Relaxed structures from a DFT study of Mn at the Σ9 (221)[1-10] symmetric tilt grain boundary in fcc Ir

They can include metastable forms and reference structures, such as a clean host or a free molecule. Learned potentials proposed many of the starting structures, and made any amorphous part.

A periodic cell (Ir151Mn, net moment 2.9 μB), relaxed in r2SCAN with the first 24 atoms held:
152
Lattice="5.4376 8.1564 0 -5.4376 8.1564 0 0 0 24.9579" pbc="T T T"
Ir -3.399 6.175 0.545
Ir -0.68 6.175 0.545
Ir 2.039 6.175 0.545
Ir -0.68 14.331 0.545
Ir -4.758 8.354 1.165
Ir -2.039 8.355 1.165
Ir 0.68 8.355 1.165
Ir 3.399 8.355 1.165
Ir -0.68 2.534 1.722
Ir -3.399 10.689 1.722
Ir -0.68 10.69 1.722
Ir 2.039 10.69 1.722
Ir -2.039 6.612 23.236
Ir 0.68 6.612 23.236
Ir 3.399 6.612 23.236
Ir 0.68 14.768 23.236
Ir -0.68 4.277 23.792
Ir 2.039 4.277 23.792
Ir -0.68 12.433 23.792
Ir 2.039 12.433 23.792
Ir 0.68 2.096 24.413
Ir -2.039 10.253 24.413
Ir 0.68 10.253 24.413
Ir 3.399 10.253 24.413
Ir -2.039 4.754 2.402
Ir 0.68 4.754 2.398
Ir -2.04 12.912 2.404
Ir 0.679 12.91 2.398
Ir -3.404 7.016 3.059
Ir -0.673 7.016 3.059
Ir 2.039 7.022 3.054
Ir -0.679 15.178 3.054
Ir 0.68 1.14 3.679
Ir -2.039 9.296 3.675
Ir 0.679 9.297 3.679
Ir 3.398 9.296 3.678
Ir -0.679 3.394 4.307
Ir 2.04 3.396 4.306
Ir -0.681 11.552 4.306
Ir 2.038 11.55 4.307
Ir -2.04 5.664 4.976
Ir 0.675 5.664 4.968
Ir 3.398 5.658 4.975
Ir 0.683 13.82 4.967
Ir -3.395 7.948 5.603
Ir -0.682 7.948 5.603
Ir 2.037 7.946 5.604
Ir 4.759 7.946 5.605
Ir 0.69 2.038 6.246
Ir -2.039 10.199 6.246
Ir 0.669 10.195 6.246
Ir 3.399 10.191 6.242
Ir -0.677 4.278 6.877
Ir 2.037 4.286 6.881
Ir -0.678 12.443 6.88
Ir 2.037 12.435 6.877
Ir -2.038 6.566 7.504
Ir 0.683 6.556 7.5
Ir 3.399 6.556 7.505
Ir 0.678 14.713 7.501
Ir -3.392 8.841 8.172
Ir -0.686 8.84 8.172
Ir 2.035 8.831 8.175
Ir 4.763 8.831 8.175
Ir 0.683 2.929 8.803
Mn -2.04 11.077 8.836
Ir 0.675 11.085 8.803
Ir 3.399 11.087 8.801
Ir -3.403 5.208 9.419
Ir -0.677 5.209 9.419
Ir 2.04 5.2 9.418
Ir -0.681 13.356 9.417
Ir -4.757 7.475 10.073
Ir -2.039 7.481 10.07
Ir 0.679 7.474 10.073
Ir 3.399 7.472 10.07
Ir -0.681 1.533 10.763
Ir -3.397 9.68 10.761
Ir -0.682 9.68 10.761
Ir 2.04 9.691 10.761
Ir -2.04 3.876 11.303
Ir 0.69 3.875 11.303
Ir -2.039 12.035 11.311
Ir 0.669 12.031 11.302
Ir -3.4 6.052 11.931
Ir -0.68 6.052 11.93
Ir 2.041 6.056 11.931
Ir -0.683 14.213 11.931
Ir 0.681 1.99 13.024
Ir -2.038 10.138 13.012
Ir 0.68 10.147 13.024
Ir 3.4 10.145 13.024
Ir -3.399 7.961 13.637
Ir -0.679 7.961 13.636
Ir 2.039 7.965 13.636
Ir 4.758 7.966 13.636
Ir -2.042 5.626 14.197
Ir 0.677 5.627 14.199
Ir 3.396 5.63 14.202
Ir 0.677 13.783 14.198
Ir -0.679 3.403 14.88
Ir 2.039 3.404 14.88
Ir -0.682 11.561 14.88
Ir 2.036 11.56 14.88
Ir 0.68 1.137 15.532
Ir -2.04 9.294 15.527
Ir 0.678 9.293 15.531
Ir 3.398 9.293 15.531
Ir -3.399 7.019 16.154
Ir -0.68 7.019 16.154
Ir 2.039 7.02 16.154
Ir -0.68 15.176 16.154
Ir -2.039 4.762 16.781
Ir 0.679 4.763 16.782
Ir -2.039 12.919 16.782
Ir 0.68 12.92 16.782
Ir -0.68 2.494 17.452
Ir -3.399 10.65 17.452
Ir -0.68 10.65 17.452
Ir 2.039 10.65 17.452
Ir -4.759 8.365 18.079
Ir -2.04 8.366 18.078
Ir 0.679 8.365 18.079
Ir 3.398 8.365 18.079
Ir -3.399 6.119 18.716
Ir -0.68 6.119 18.716
Ir 2.039 6.12 18.717
Ir -0.68 14.276 18.717
Ir -2.039 3.873 19.354
Ir 0.679 3.873 19.353
Ir -2.039 12.03 19.353
Ir 0.68 12.03 19.353
Ir -0.68 1.588 19.98
Ir -3.399 9.744 19.98
Ir -0.68 9.745 19.98
Ir 2.039 9.744 19.98
Ir -4.758 7.476 20.652
Ir -2.04 7.477 20.651
Ir 0.679 7.476 20.652
Ir 3.398 7.476 20.652
Ir -3.399 5.22 21.278
Ir -0.681 5.22 21.278
Ir 2.039 5.22 21.278
Ir -0.68 13.376 21.278
Ir 0.68 2.945 21.901
Ir -2.039 11.101 21.901
Ir 0.68 11.101 21.9
Ir 3.399 11.101 21.901
Ir -3.397 8.837 22.554
Ir -0.679 8.837 22.553
Ir 2.04 8.837 22.553
Ir 4.759 8.837 22.553

A periodic cell (Ir151Mn, net moment 2.7 μB), relaxed in r2SCAN with the first 24 atoms held:
152
Lattice="5.4376 8.1564 0 -5.4376 8.1564 0 0 0 24.9579" pbc="T T T"
Ir -3.399 6.175 0.545
Ir -0.68 6.175 0.545
Ir 2.039 6.175 0.545
Ir -0.68 14.331 0.545
Ir -4.758 8.354 1.165
Ir -2.039 8.355 1.165
Ir 0.68 8.355 1.165
Ir 3.399 8.355 1.165
Ir -0.68 2.534 1.722
Ir -3.399 10.689 1.722
Ir -0.68 10.69 1.722
Ir 2.039 10.69 1.722
Ir -2.039 6.612 23.236
Ir 0.68 6.612 23.236
Ir 3.399 6.612 23.236
Ir 0.68 14.768 23.236
Ir -0.68 4.277 23.792
Ir 2.039 4.277 23.792
Ir -0.68 12.433 23.792
Ir 2.039 12.433 23.792
Ir 0.68 2.096 24.413
Ir -2.039 10.253 24.413
Ir 0.68 10.253 24.413
Ir 3.399 10.253 24.413
Ir -2.04 4.756 2.403
Ir 0.68 4.756 2.403
Ir -2.04 12.913 2.403
Ir 0.679 12.913 2.402
Ir -3.398 7.021 3.054
Ir -0.68 7.02 3.056
Ir 2.039 7.021 3.055
Ir -0.679 15.177 3.059
Ir 0.678 1.142 3.676
Ir -2.041 9.294 3.682
Ir 0.681 9.294 3.682
Ir 3.399 9.299 3.676
Ir -0.681 3.397 4.306
Ir 2.039 3.398 4.309
Ir -0.68 11.551 4.301
Ir 2.037 11.555 4.308
Ir -2.042 5.664 4.977
Ir 0.68 5.665 4.977
Ir 3.4 5.666 4.978
Ir 0.677 13.823 4.978
Ir -3.393 7.953 5.596
Ir -0.679 7.953 5.605
Ir 2.035 7.954 5.597
Ir 4.758 7.95 5.602
Ir 0.681 2.039 6.244
Ir -2.037 10.198 6.243
Ir 0.678 10.198 6.242
Ir 3.397 10.195 6.243
Ir -0.68 4.285 6.879
Ir 2.048 4.287 6.882
Ir -0.68 12.448 6.893
Ir 2.03 12.443 6.882
Ir -2.04 6.569 7.503
Ir 0.682 6.569 7.503
Ir 3.399 6.573 7.51
Ir 0.681 14.73 7.51
Ir -3.402 8.831 8.172
Ir -0.68 8.839 8.176
Ir 2.042 8.831 8.171
Ir 4.758 8.829 8.176
Ir 0.683 2.933 8.808
Ir -2.035 11.103 8.807
Ir 0.675 11.101 8.806
Ir 3.394 11.089 8.807
Ir -3.405 5.212 9.421
Ir -0.681 5.211 9.421
Ir 2.043 5.212 9.422
Mn -0.68 13.368 9.409
Ir -4.761 7.464 10.074
Ir -2.042 7.479 10.07
Ir 0.682 7.479 10.07
Ir 3.402 7.464 10.075
Ir -0.68 9.715 10.749
Ir -0.68 1.536 10.76
Ir -3.399 9.703 10.755
Ir 2.039 9.702 10.756
Ir -2.037 3.883 11.315
Ir 0.675 3.883 11.316
Ir -2.029 12.047 11.309
Ir 0.669 12.047 11.309
Ir -3.403 6.054 11.927
Ir -0.681 6.06 11.928
Ir 2.042 6.054 11.927
Ir -0.68 14.21 11.903
Ir 0.682 1.982 13.021
Ir -2.038 10.133 13.018
Ir 0.679 10.133 13.018
Ir 3.397 10.139 13.021
Ir -3.403 7.955 13.641
Ir -0.681 7.961 13.637
Ir 2.042 7.955 13.64
Ir 4.758 7.954 13.638
Ir -2.041 5.62 14.194
Ir 0.676 5.621 14.195
Ir 3.396 5.619 14.197
Ir 0.676 13.776 14.198
Ir -0.681 3.397 14.878
Ir 2.037 3.396 14.88
Ir -0.682 11.551 14.877
Ir 2.038 11.553 14.88
Ir 0.677 1.132 15.532
Ir -2.043 9.288 15.531
Ir 0.68 9.287 15.531
Ir 3.399 9.288 15.532
Ir -0.68 15.168 16.149
Ir -3.399 7.013 16.153
Ir -0.68 7.014 16.153
Ir 2.039 7.013 16.153
Ir -2.04 4.758 16.78
Ir 0.68 4.758 16.78
Ir -2.039 12.914 16.78
Ir 0.678 12.914 16.78
Ir -0.68 2.49 17.452
Ir -3.399 10.646 17.452
Ir -0.68 10.646 17.451
Ir 2.039 10.646 17.452
Ir -4.759 8.36 18.078
Ir -2.04 8.361 18.078
Ir 0.679 8.361 18.078
Ir 3.398 8.36 18.078
Ir -3.399 6.116 18.716
Ir -0.68 6.115 18.715
Ir 2.039 6.116 18.716
Ir -0.68 14.272 18.716
Ir -2.039 3.87 19.353
Ir 0.679 3.87 19.353
Ir -2.04 12.027 19.353
Ir 0.679 12.026 19.353
Ir -0.68 1.585 19.98
Ir -3.399 9.741 19.98
Ir -0.68 9.741 19.98
Ir 2.038 9.741 19.98
Ir -4.759 7.474 20.652
Ir -2.04 7.474 20.651
Ir 0.679 7.474 20.651
Ir 3.398 7.474 20.652
Ir -3.4 5.218 21.278
Ir -0.681 5.218 21.277
Ir 2.038 5.218 21.278
Ir -0.681 13.374 21.278
Ir 0.68 2.943 21.901
Ir -2.039 11.1 21.9
Ir 0.68 11.1 21.9
Ir 3.399 11.1 21.9
Ir -3.398 8.835 22.553
Ir -0.679 8.836 22.553
Ir 2.04 8.835 22.553
Ir 4.758 8.835 22.553

A periodic cell (Ir151Mn, net moment 2.8 μB), relaxed in r2SCAN with the first 24 atoms held:
152
Lattice="5.4376 8.1564 0 -5.4376 8.1564 0 0 0 24.9579" pbc="T T T"
Ir -3.399 6.175 0.545
Ir -0.68 6.175 0.545
Ir 2.039 6.175 0.545
Ir -0.68 14.331 0.545
Ir -4.758 8.354 1.165
Ir -2.039 8.355 1.165
Ir 0.68 8.355 1.165
Ir 3.399 8.355 1.165
Ir -0.68 2.534 1.722
Ir -3.399 10.689 1.722
Ir -0.68 10.69 1.722
Ir 2.039 10.69 1.722
Ir -2.039 6.612 23.236
Ir 0.68 6.612 23.236
Ir 3.399 6.612 23.236
Ir 0.68 14.768 23.236
Ir -0.68 4.277 23.792
Ir 2.039 4.277 23.792
Ir -0.68 12.433 23.792
Ir 2.039 12.433 23.792
Ir 0.68 2.096 24.413
Ir -2.039 10.253 24.413
Ir 0.68 10.253 24.413
Ir 3.399 10.253 24.413
Ir -2.04 4.756 2.402
Ir 0.68 4.758 2.402
Ir -2.04 12.912 2.403
Ir 0.679 12.914 2.402
Ir -3.397 7.022 3.056
Ir -0.681 7.022 3.056
Ir 2.04 7.021 3.055
Ir -0.68 15.178 3.055
Ir 0.68 1.142 3.675
Ir -2.039 9.296 3.689
Ir 0.68 9.299 3.675
Ir 3.399 9.297 3.678
Ir -0.679 3.397 4.305
Ir 2.037 3.397 4.303
Ir -0.679 11.554 4.304
Ir 2.037 11.553 4.305
Ir -2.04 5.663 4.974
Ir 0.679 5.665 4.971
Ir 3.398 5.665 4.978
Ir 0.678 13.821 4.972
Ir -3.404 7.945 5.609
Ir -0.674 7.945 5.608
Ir 2.04 7.952 5.6
Ir 4.758 7.951 5.601
Ir 0.682 2.042 6.24
Ir -2.039 10.191 6.229
Ir 0.677 10.198 6.24
Ir 3.398 10.197 6.24
Ir -0.678 4.287 6.876
Ir 2.043 4.284 6.881
Ir -0.685 12.441 6.881
Ir 2.037 12.444 6.875
Ir -2.038 6.575 7.505
Ir 0.679 6.573 7.498
Ir 3.4 6.567 7.508
Ir 0.683 14.729 7.499
Ir -3.398 8.846 8.179
Ir -0.68 8.845 8.179
Ir 2.039 8.84 8.173
Ir 4.758 8.841 8.174
Ir 0.688 2.944 8.807
Ir -2.04 11.101 8.818
Ir 0.672 11.101 8.807
Ir 3.398 11.095 8.805
Ir -3.4 5.217 9.42
Ir -0.679 5.216 9.419
Ir 2.047 5.213 9.428
Ir -0.687 13.369 9.429
Ir -4.754 7.478 10.072
Ir -2.039 7.483 10.073
Ir 0.676 7.478 10.071
Ir 3.398 7.466 10.079
Ir -0.673 1.543 10.757
Ir -3.399 9.723 10.757
Ir -0.679 9.721 10.759
Ir 2.034 9.699 10.757
Ir -2.039 3.887 11.32
Ir 0.672 3.882 11.303
Ir 0.687 12.038 11.303
Mn -2.04 12.052 11.415
Ir -3.4 6.063 11.926
Ir -0.679 6.063 11.925
Ir 2.049 6.064 11.931
Ir -0.691 14.22 11.931
Ir 0.687 1.976 13.019
Ir -2.039 10.097 13.007
Ir 0.673 10.133 13.019
Ir 3.399 10.134 13.02
Ir -3.407 7.942 13.65
Ir -0.673 7.942 13.649
Ir 2.042 7.963 13.648
Ir 4.755 7.963 13.648
Ir -2.041 5.612 14.19
Ir 0.679 5.618 14.193
Ir 3.396 5.622 14.192
Ir 0.676 13.774 14.192
Ir -0.679 3.395 14.879
Ir 2.045 3.394 14.868
Ir -0.688 11.551 14.868
Ir 2.035 11.552 14.879
Ir 0.682 1.133 15.536
Ir -2.04 9.281 15.537
Ir 0.675 9.289 15.536
Ir 3.398 9.289 15.532
Ir -3.399 7.008 16.156
Ir -0.68 7.008 16.156
Ir 2.038 7.013 16.156
Ir -0.679 15.169 16.156
Ir -2.04 4.754 16.781
Ir 0.682 4.754 16.779
Ir -2.039 12.913 16.777
Ir 0.677 12.911 16.779
Ir -0.68 2.488 17.451
Ir -3.398 10.647 17.451
Ir -0.681 10.647 17.451
Ir 2.039 10.645 17.451
Ir -4.758 8.36 18.079
Ir -2.04 8.358 18.078
Ir 0.678 8.36 18.079
Ir 3.398 8.36 18.08
Ir -3.4 6.113 18.716
Ir -0.679 6.113 18.716
Ir 2.039 6.114 18.716
Ir -0.68 14.271 18.716
Ir -2.039 3.869 19.354
Ir 0.68 3.87 19.354
Ir -2.039 12.026 19.354
Ir 0.679 12.027 19.354
Ir -0.68 1.584 19.98
Ir -3.399 9.741 19.98
Ir -0.68 9.741 19.98
Ir 2.038 9.74 19.98
Ir -4.758 7.473 20.652
Ir -2.04 7.473 20.651
Ir 0.679 7.473 20.651
Ir 3.398 7.473 20.652
Ir -3.399 5.217 21.278
Ir -0.68 5.217 21.278
Ir 2.038 5.218 21.279
Ir -0.68 13.374 21.279
Ir 0.68 2.943 21.9
Ir -2.039 11.099 21.9
Ir 0.68 11.099 21.9
Ir 3.399 11.099 21.9
Ir -3.398 8.835 22.552
Ir -0.679 8.835 22.552
Ir 2.04 8.835 22.553
Ir 4.759 8.835 22.553

A periodic cell (Ir151Mn, net moment 2.9 μB), relaxed in r2SCAN with the first 24 atoms held:
152
Lattice="5.4376 8.1564 0 -5.4376 8.1564 0 0 0 24.9579" pbc="T T T"
Ir -3.399 6.175 0.545
Ir -0.68 6.175 0.545
Ir 2.039 6.175 0.545
Ir -0.68 14.331 0.545
Ir -4.758 8.354 1.165
Ir -2.039 8.355 1.165
Ir 0.68 8.355 1.165
Ir 3.399 8.355 1.165
Ir -0.68 2.534 1.722
Ir -3.399 10.689 1.722
Ir -0.68 10.69 1.722
Ir 2.039 10.69 1.722
Ir -2.039 6.612 23.236
Ir 0.68 6.612 23.236
Ir 3.399 6.612 23.236
Ir 0.68 14.768 23.236
Ir -0.68 4.277 23.792
Ir 2.039 4.277 23.792
Ir -0.68 12.433 23.792
Ir 2.039 12.433 23.792
Ir 0.68 2.096 24.413
Ir -2.039 10.253 24.413
Ir 0.68 10.253 24.413
Ir 3.399 10.253 24.413
Ir -2.039 4.756 2.405
Ir 0.679 4.755 2.405
Ir -2.04 12.914 2.417
Ir 0.68 12.912 2.404
Ir -3.399 7.021 3.056
Ir -0.679 7.021 3.056
Ir 2.038 7.021 3.055
Ir -0.679 15.178 3.055
Ir 0.679 1.138 3.675
Ir -2.039 9.294 3.678
Ir 0.68 9.295 3.676
Ir 3.398 9.295 3.683
Ir -0.681 3.394 4.306
Ir 2.032 3.388 4.31
Ir -0.674 11.544 4.31
Ir 2.04 11.55 4.306
Ir -2.04 5.662 4.977
Ir 0.68 5.665 4.978
Ir 3.398 5.656 4.959
Ir 0.678 13.822 4.978
Ir -3.399 7.948 5.606
Ir -0.678 7.948 5.605
Ir 2.042 7.947 5.608
Ir 4.756 7.946 5.608
Ir 0.681 2.035 6.238
Ir -2.039 10.196 6.241
Ir 0.678 10.192 6.237
Ir 3.399 10.19 6.242
Ir -0.678 4.28 6.879
Ir 2.042 4.286 6.881
Ir -0.682 12.443 6.88
Ir 2.037 12.436 6.879
Ir -2.038 6.564 7.506
Ir 0.686 6.57 7.512
Ir 3.399 6.567 7.5
Ir 0.674 14.726 7.512
Ir -3.4 8.835 8.174
Ir -0.678 8.835 8.174
Ir 2.045 8.823 8.194
Ir 4.753 8.825 8.193
Ir 0.679 2.93 8.798
Ir -2.04 11.088 8.802
Ir 0.68 11.086 8.797
Ir 3.398 11.075 8.807
Ir -3.401 5.205 9.424
Ir -0.677 5.206 9.425
Ir 2.049 5.231 9.423
Ir -0.689 13.387 9.423
Ir -4.733 7.47 10.075
Ir -2.039 7.473 10.08
Ir 0.654 7.47 10.075
Mn 3.398 7.487 10.153
Ir -0.681 1.556 10.749
Ir -3.402 9.693 10.758
Ir -0.674 9.695 10.757
Ir 2.041 9.713 10.75
Ir -2.039 3.881 11.312
Ir 0.683 3.874 11.306
Ir -2.039 12.043 11.302
Ir 0.677 12.03 11.306
Ir 2.04 6.028 11.941
Ir -3.405 6.052 11.937
Ir -0.674 6.052 11.938
Ir -0.681 14.186 11.941
Ir 0.682 1.983 13.022
Ir -2.038 10.142 13.018
Ir 0.679 10.14 13.023
Ir 3.4 10.138 13.019
Ir -3.4 7.963 13.636
Ir -0.68 7.962 13.637
Ir 2.04 7.961 13.629
Ir 4.755 7.96 13.63
Ir -2.041 5.627 14.204
Ir 0.677 5.631 14.209
Ir 3.397 5.624 14.201
Ir 0.679 13.787 14.209
Ir -0.682 3.4 14.879
Ir 2.037 3.401 14.88
Ir -0.68 11.557 14.88
Ir 2.038 11.557 14.879
Ir 0.677 1.136 15.532
Ir -2.041 9.293 15.53
Ir 0.68 9.291 15.533
Ir 3.397 9.293 15.53
Ir -3.399 7.018 16.155
Ir -0.68 7.019 16.154
Ir 2.039 7.021 16.154
Ir -0.68 15.177 16.154
Ir -2.039 4.761 16.782
Ir 0.679 4.761 16.781
Ir -2.04 12.918 16.779
Ir 0.68 12.918 16.782
Ir -0.68 2.493 17.453
Ir -0.681 10.65 17.452
Ir 2.039 10.65 17.453
Ir -3.399 10.65 17.452
Ir -4.759 8.365 18.08
Ir -2.04 8.364 18.078
Ir 0.679 8.365 18.08
Ir 3.398 8.365 18.08
Ir -3.399 6.119 18.716
Ir -0.68 6.119 18.716
Ir 2.039 6.119 18.716
Ir -0.681 14.275 18.716
Ir -2.039 3.873 19.354
Ir 0.679 3.873 19.353
Ir -2.039 12.028 19.353
Ir 0.68 12.03 19.353
Ir -0.68 1.588 19.981
Ir -3.399 9.744 19.98
Ir -0.68 9.744 19.98
Ir 2.039 9.744 19.981
Ir -4.759 7.476 20.652
Ir -2.04 7.476 20.652
Ir 0.679 7.476 20.652
Ir 3.398 7.476 20.652
Ir -3.4 5.22 21.278
Ir -0.68 5.22 21.278
Ir 2.038 5.22 21.277
Ir -0.681 13.376 21.277
Ir 0.68 2.945 21.901
Ir -2.039 11.101 21.901
Ir 0.68 11.101 21.901
Ir 3.399 11.101 21.901
Ir -3.398 8.836 22.553
Ir -0.679 8.836 22.553
Ir 2.04 8.836 22.553
Ir 4.759 8.836 22.553

A periodic cell (Ir151Mn, net moment 3 μB), relaxed in r2SCAN with the first 24 atoms held:
152
Lattice="5.4376 8.1564 0 -5.4376 8.1564 0 0 0 24.9579" pbc="T T T"
Ir -3.399 6.175 0.545
Ir -0.68 6.175 0.545
Ir 2.039 6.175 0.545
Ir -0.68 14.331 0.545
Ir -4.758 8.354 1.165
Ir -2.039 8.355 1.165
Ir 0.68 8.355 1.165
Ir 3.399 8.355 1.165
Ir -0.68 2.534 1.722
Ir -3.399 10.689 1.722
Ir -0.68 10.69 1.722
Ir 2.039 10.69 1.722
Ir -2.039 6.612 23.236
Ir 0.68 6.612 23.236
Ir 3.399 6.612 23.236
Ir 0.68 14.768 23.236
Ir -0.68 4.277 23.792
Ir 2.039 4.277 23.792
Ir -0.68 12.433 23.792
Ir 2.039 12.433 23.792
Ir 0.68 2.096 24.413
Ir -2.039 10.253 24.413
Ir 0.68 10.253 24.413
Ir 3.399 10.253 24.413
Ir -2.039 4.755 2.401
Ir 0.679 4.755 2.401
Ir -2.039 12.911 2.403
Ir 0.679 12.911 2.403
Ir -3.398 7.019 3.057
Ir -0.679 7.018 3.066
Ir 2.039 7.019 3.057
Ir -0.68 15.178 3.054
Ir 0.68 1.138 3.678
Ir -2.04 9.296 3.677
Ir 0.68 9.296 3.677
Ir 3.398 9.295 3.677
Ir -0.68 3.392 4.304
Ir 2.039 3.392 4.302
Ir -0.68 11.549 4.31
Ir 2.038 11.549 4.302
Ir -2.043 5.656 4.978
Ir 0.681 5.656 4.978
Ir 3.399 5.66 4.975
Ir 0.677 13.817 4.974
Ir -3.399 7.946 5.604
Ir -0.68 7.944 5.594
Ir 2.04 7.946 5.604
Ir 4.758 7.945 5.602
Ir 0.681 2.035 6.24
Ir -2.038 10.192 6.245
Ir 0.679 10.192 6.244
Ir 3.398 10.191 6.24
Ir -0.68 4.28 6.879
Ir 2.032 4.285 6.867
Ir -0.68 12.432 6.881
Ir 2.045 12.441 6.867
Ir -2.037 6.566 7.504
Ir 0.679 6.566 7.504
Ir 3.399 6.562 7.505
Ir 0.681 14.719 7.505
Ir -3.39 8.836 8.18
Ir -0.679 8.838 8.169
Ir 2.03 8.836 8.18
Ir 4.758 8.833 8.174
Ir 0.682 2.928 8.803
Ir -2.038 11.079 8.821
Ir 0.677 11.079 8.822
Ir 3.396 11.085 8.803
Ir -3.405 5.194 9.421
Ir -0.681 5.209 9.423
Ir 2.045 5.193 9.421
Ir -0.68 13.345 9.42
Ir -4.755 7.467 10.072
Ir -2.046 7.471 10.062
Ir 0.687 7.471 10.062
Ir 3.396 7.467 10.073
Ir -0.679 1.528 10.767
Mn -0.68 9.644 10.787
Ir -3.409 9.681 10.762
Ir 2.05 9.681 10.762
Ir -2.043 3.881 11.312
Ir 0.682 3.881 11.312
Ir -2.034 12.028 11.317
Ir 0.674 12.026 11.316
Ir -3.406 6.051 11.935
Ir -0.68 6.074 11.925
Ir 2.044 6.051 11.936
Ir -0.68 14.211 11.934
Ir 0.683 1.994 13.025
Ir -2.043 10.154 13.025
Ir 0.686 10.155 13.025
Ir 3.398 10.15 13.025
Ir -3.395 7.971 13.631
Ir -0.68 7.979 13.639
Ir 2.035 7.973 13.63
Ir 4.757 7.969 13.637
Ir -2.038 5.635 14.197
Ir 0.675 5.636 14.198
Ir 3.398 5.631 14.204
Ir 0.677 13.788 14.204
Ir -0.681 3.409 14.883
Ir 2.033 3.413 14.887
Ir -0.681 11.559 14.872
Ir 2.043 11.569 14.887
Ir 0.681 1.139 15.531
Ir -2.037 9.295 15.534
Ir 0.677 9.295 15.534
Ir 3.396 9.296 15.532
Ir -3.398 7.024 16.153
Ir -0.68 7.021 16.162
Ir 2.038 7.024 16.153
Ir -0.68 15.179 16.155
Ir -2.041 4.765 16.78
Ir 0.682 4.765 16.78
Ir -2.038 12.924 16.785
Ir 0.679 12.924 16.785
Ir -0.68 10.654 17.45
Ir -0.68 2.496 17.453
Ir -3.398 10.653 17.454
Ir 2.039 10.653 17.455
Ir -4.758 8.367 18.081
Ir -2.04 8.367 18.084
Ir 0.679 8.367 18.083
Ir 3.398 8.367 18.08
Ir -3.398 6.122 18.717
Ir -0.68 6.121 18.718
Ir 2.038 6.122 18.718
Ir -0.68 14.278 18.718
Ir -2.039 3.875 19.354
Ir 0.679 3.875 19.354
Ir -2.039 12.031 19.355
Ir 0.679 12.031 19.355
Ir -0.68 1.59 19.981
Ir -3.399 9.747 19.982
Ir -0.68 9.746 19.981
Ir 2.039 9.747 19.982
Ir -4.759 7.478 20.653
Ir -2.041 7.478 20.653
Ir 0.681 7.478 20.653
Ir 3.398 7.478 20.653
Ir -3.399 5.222 21.279
Ir -0.68 5.222 21.277
Ir 2.038 5.222 21.279
Ir -0.68 13.378 21.279
Ir 0.68 2.946 21.901
Ir -2.039 11.102 21.901
Ir 0.681 11.102 21.901
Ir 3.399 11.103 21.901
Ir -3.398 8.837 22.554
Ir -0.679 8.838 22.553
Ir 2.04 8.838 22.553
Ir 4.759 8.837 22.554
